Relaxed structures: Fm-3m Al(100) on Fm-3m Rb2Se(111)

14 cells of Al(100) on 4 of Rb2Se(111), with [011] along [10-1]; the film is strained by +0.5% and −0.6% in the plane and +0.2% along its normal. The learned potential PET-MAD placed the film on the substrate, for up to three pairs of terminations. DFT then relaxed up to 6 Å on each side of the interface, with the rest of the substrate held and the rest of the film rigid, and the same atoms of each slab alone.

The interface (Al84Rb32Se16), relaxed in r2SCAN+rVV10:
132
Lattice="5.6517 0 0 0 19.578 0 0 0 43.2" pbc="T T F"
Rb 5.649 3.27 6.733
Rb 2.823 8.164 6.733
Rb 5.649 13.059 6.733
Rb 2.823 17.953 6.733
Se 5.649 0.01 7.905
Se 2.823 4.905 7.905
Se 5.649 9.799 7.905
Se 2.823 14.694 7.905
Rb 2.827 1.638 9.112
Rb 0.001 6.532 9.112
Rb 2.827 11.427 9.112
Rb 0.001 16.321 9.112
Rb 0 0 11.408
Rb 2.826 4.894 11.408
Rb 0 9.789 11.408
Rb 2.826 14.683 11.408
Se 2.826 1.631 12.561
Se 0 6.526 12.561
Se 2.826 11.421 12.561
Se 0 16.315 12.561
Rb 0 3.263 13.715
Rb 2.826 8.158 13.715
Rb 0 13.052 13.715
Rb 2.826 17.947 13.715
Rb 2.826 1.631 16.022
Rb 0 6.526 16.022
Rb 2.826 11.421 16.022
Rb 0 16.315 16.022
Se 0 3.263 17.176
Se 2.826 8.158 17.176
Se 0 13.052 17.176
Se 2.826 17.947 17.176
Rb 0 0 18.329
Rb 2.826 4.894 18.329
Rb 0 9.789 18.329
Rb 2.826 14.683 18.329
Rb 0.021 3.271 20.683
Rb 2.854 8.159 20.66
Rb 0.035 13.055 20.66
Rb 2.848 17.948 20.684
Se 2.849 4.907 21.771
Se 0.032 9.796 21.752
Se 2.864 14.675 21.768
Se 0.023 19.575 21.789
Rb 2.871 11.421 22.931
Rb 2.858 1.639 22.968
Rb 0.037 6.564 22.956
Rb 0.048 16.287 22.956
Al 1.74 0.11 26.349
Al 4.571 0.112 26.305
Al 1.748 5.706 26.344
Al 1.736 8.506 26.326
Al 4.561 8.509 26.33
Al 1.739 14.099 26.298
Al 4.563 14.099 26.321
Al 1.734 2.914 26.377
Al 4.565 2.913 26.353
Al 4.564 5.705 26.389
Al 1.734 11.304 26.412
Al 4.572 11.304 26.374
Al 1.743 16.897 26.377
Al 4.559 16.9 26.409
Al 0.323 1.51 28.364
Al 3.157 1.509 28.367
Al 0.329 4.309 28.376
Al 3.152 4.309 28.373
Al 0.33 7.11 28.368
Al 3.149 7.114 28.366
Al 0.324 9.896 28.369
Al 3.155 9.898 28.373
Al 0.325 12.713 28.369
Al 3.154 12.709 28.369
Al 0.33 15.491 28.369
Al 3.148 15.488 28.365
Al 0.327 18.301 28.371
Al 3.153 18.302 28.374
Al 1.741 0.118 30.422
Al 4.567 0.117 30.421
Al 1.742 2.909 30.421
Al 4.568 2.912 30.422
Al 1.741 5.711 30.42
Al 4.567 5.712 30.42
Al 1.742 8.506 30.423
Al 4.567 8.504 30.422
Al 1.741 11.304 30.419
Al 4.567 11.305 30.418
Al 1.742 14.1 30.422
Al 4.567 14.101 30.423
Al 1.741 16.897 30.419
Al 4.567 16.895 30.42
Al 0.329 1.514 32.412
Al 3.155 1.514 32.412
Al 0.329 4.311 32.412
Al 3.155 4.311 32.412
Al 0.329 7.108 32.412
Al 3.155 7.108 32.412
Al 0.329 9.905 32.412
Al 3.155 9.905 32.412
Al 0.329 12.702 32.412
Al 3.155 12.702 32.412
Al 0.329 15.499 32.412
Al 3.155 15.499 32.412
Al 0.329 18.296 32.412
Al 3.155 18.296 32.412
Al 1.74 0.114 34.426
Al 4.566 0.114 34.426
Al 1.74 2.911 34.426
Al 4.566 2.911 34.426
Al 1.74 5.708 34.426
Al 4.566 5.708 34.426
Al 1.74 8.505 34.426
Al 4.566 8.505 34.426
Al 1.74 11.301 34.426
Al 4.566 11.301 34.426
Al 1.74 14.098 34.426
Al 4.566 14.098 34.426
Al 1.74 16.895 34.426
Al 4.566 16.895 34.426
Al 0.328 1.511 36.456
Al 3.154 1.511 36.456
Al 0.328 4.308 36.456
Al 3.154 4.308 36.456
Al 0.328 7.105 36.456
Al 3.154 7.105 36.456
Al 0.328 9.902 36.456
Al 3.154 9.902 36.456
Al 0.328 12.699 36.456
Al 3.154 12.699 36.456
Al 0.328 15.495 36.456
Al 3.154 15.495 36.456
Al 0.328 18.292 36.456
Al 3.154 18.292 36.456

The strained slab of Fm-3m Al(100) alone (Al84), relaxed in r2SCAN+rVV10:
84
Lattice="5.6517 0 0 0 19.578 0 0 0 24" pbc="T T F"
Al 1.749 0.116 6.947
Al 4.575 0.117 6.947
Al 1.749 2.913 6.947
Al 4.575 2.913 6.947
Al 1.749 5.71 6.947
Al 4.575 5.71 6.947
Al 1.75 8.507 6.947
Al 4.575 8.507 6.947
Al 1.749 11.304 6.947
Al 4.575 11.304 6.947
Al 1.749 14.101 6.947
Al 4.575 14.101 6.947
Al 1.749 16.898 6.947
Al 4.575 16.898 6.947
Al 0.336 1.515 8.969
Al 3.162 1.515 8.969
Al 0.337 4.312 8.969
Al 3.162 4.312 8.969
Al 0.337 7.109 8.969
Al 3.162 7.109 8.969
Al 0.337 9.906 8.969
Al 3.162 9.906 8.969
Al 0.337 12.703 8.969
Al 3.162 12.703 8.969
Al 0.337 15.499 8.969
Al 3.162 15.499 8.969
Al 0.337 18.296 8.969
Al 3.162 18.296 8.969
Al 1.75 0.117 11.02
Al 4.575 0.117 11.02
Al 1.75 2.914 11.02
Al 4.575 2.914 11.02
Al 1.75 5.711 11.02
Al 4.575 5.711 11.02
Al 1.75 8.508 11.02
Al 4.575 8.508 11.02
Al 1.75 11.305 11.02
Al 4.575 11.305 11.02
Al 1.75 14.102 11.02
Al 4.575 14.102 11.02
Al 1.75 16.898 11.02
Al 4.575 16.899 11.02
Al 0.337 1.516 13.011
Al 3.163 1.516 13.011
Al 0.337 4.313 13.011
Al 3.163 4.313 13.011
Al 0.337 7.11 13.011
Al 3.163 7.11 13.011
Al 0.337 9.907 13.011
Al 3.163 9.907 13.011
Al 0.337 12.704 13.011
Al 3.163 12.704 13.011
Al 0.337 15.5 13.011
Al 3.163 15.5 13.011
Al 0.337 18.297 13.011
Al 3.163 18.297 13.011
Al 1.748 0.116 15.026
Al 4.574 0.116 15.026
Al 1.748 2.913 15.026
Al 4.574 2.913 15.026
Al 1.748 5.71 15.026
Al 4.574 5.71 15.026
Al 1.748 8.506 15.026
Al 4.574 8.506 15.026
Al 1.748 11.303 15.026
Al 4.574 11.303 15.026
Al 1.748 14.1 15.026
Al 4.574 14.1 15.026
Al 1.748 16.897 15.026
Al 4.574 16.897 15.026
Al 0.336 1.513 17.056
Al 3.161 1.513 17.056
Al 0.336 4.31 17.056
Al 3.161 4.31 17.056
Al 0.336 7.107 17.056
Al 3.161 7.107 17.056
Al 0.336 9.903 17.056
Al 3.161 9.903 17.056
Al 0.336 12.7 17.056
Al 3.161 12.7 17.056
Al 0.336 15.497 17.056
Al 3.161 15.497 17.056
Al 0.336 18.294 17.056
Al 3.161 18.294 17.056
